Relaxed crystal structures

AgMg2InTe4 (I-4), relaxed in r2SCAN+rVV10:
{"group": "I-4", "cell": {"a": 6.427, "c": 12.936}, "sites": [["Mg", "2a", 0, 0, 0], ["Mg", "2c", 0, 0.5, 0.25], ["Ag", "2d", 0, 0.5, 0.75], ["In", "2b", 0, 0, 0.5], ["Te", "8g", 0.2489, 0.2495, 0.1263]]}

AgMgZnInTe4 (I-4), relaxed in r2SCAN+rVV10:
{"group": "I-4", "cell": {"a": 6.383, "c": 12.569}, "sites": [["Mg", "2a", 0, 0, 0], ["Zn", "2c", 0, 0.5, 0.25], ["Ag", "2d", 0, 0.5, 0.75], ["In", "2b", 0, 0, 0.5], ["Te", "8g", 0.2396, 0.2582, 0.1309]]}

AgBe2InTe4 (I-4), relaxed in r2SCAN+rVV10:
{"group": "I-4", "cell": {"a": 6.08, "c": 11.789}, "sites": [["Be", "2a", 0, 0, 0], ["Be", "2c", 0, 0.5, 0.25], ["Ag", "2d", 0, 0.5, 0.75], ["In", "2b", 0, 0, 0.5], ["Te", "8g", 0.2038, 0.2464, 0.1279]]}

AgMgCdInTe4 (I-4), relaxed in r2SCAN+rVV10:
{"group": "I-4", "cell": {"a": 6.455, "c": 12.949}, "sites": [["Mg", "2a", 0, 0, 0], ["Cd", "2c", 0, 0.5, 0.25], ["Ag", "2d", 0, 0.5, 0.75], ["In", "2b", 0, 0, 0.5], ["Te", "8g", 0.2521, 0.2462, 0.1252]]}

AgZn2InSe4 (I-4), relaxed in r2SCAN+rVV10:
{"group": "I-4", "cell": {"a": 5.847, "c": 11.61}, "sites": [["Zn", "2a", 0, 0, 0], ["Zn", "2c", 0, 0.5, 0.25], ["Ag", "2d", 0, 0.5, 0.75], ["In", "2b", 0, 0, 0.5], ["Se", "8g", 0.2263, 0.2519, 0.1251]]}

AgZn2InSe3S (P1), relaxed in r2SCAN+rVV10:
{"group": "P1", "cell": {"a": 5.777, "b": 5.78, "c": 7.028, "alpha": 66.38, "beta": 65.6, "gamma": 90.47}, "sites": [["Ag", "1a", 0.2426, 0.7804, 0.4801], ["Zn", "1a", 0.009, 0.009, 0.0045], ["Zn", "1a", 0.7638, 0.2515, 0.4911], ["In", "1a", 0.5018, 0.5026, 0.9982], ["Se", "1a", 0.3811, 0.9021, 0.746], ["Se", "1a", 0.6502, 0.6281, 0.2529], ["Se", "1a", 0.8828, 0.3558, 0.7468], ["S", "1a", 0.1068, 0.1454, 0.2394]]}

AgZn2InSe4 (I-42m), relaxed in r2SCAN+rVV10:
{"group": "I-42m", "cell": {"a": 5.831, "c": 11.703}, "sites": [["Ag", "2a", 0, 0, 0], ["In", "2b", 0, 0, 0.5], ["Zn", "4d", 0, 0.5, 0.25], ["Se", "8i", 0.2516, 0.2516, 0.1353]]}

AgZn2InSe4 (Pc), relaxed in r2SCAN+rVV10:
{"group": "Pn", "cell": {"a": 8.225, "b": 7.121, "c": 6.786, "beta": 89.98}, "sites": [["Ag", "2a", 0, 0.8384, 0], ["Zn", "2a", 0.5, 0.8228, -0.0099], ["In", "2a", 0.2507, 0.3376, -0.0104], ["Zn", "2a", 0.7495, 0.3353, -0.0106], ["Se", "2a", 0.0102, 0.8473, 0.3844], ["Se", "2a", 0.4898, 0.8193, 0.351], ["Se", "2a", 0.2407, 0.3411, 0.3729], ["Se", "2a", 0.7596, 0.3243, 0.3504]]}
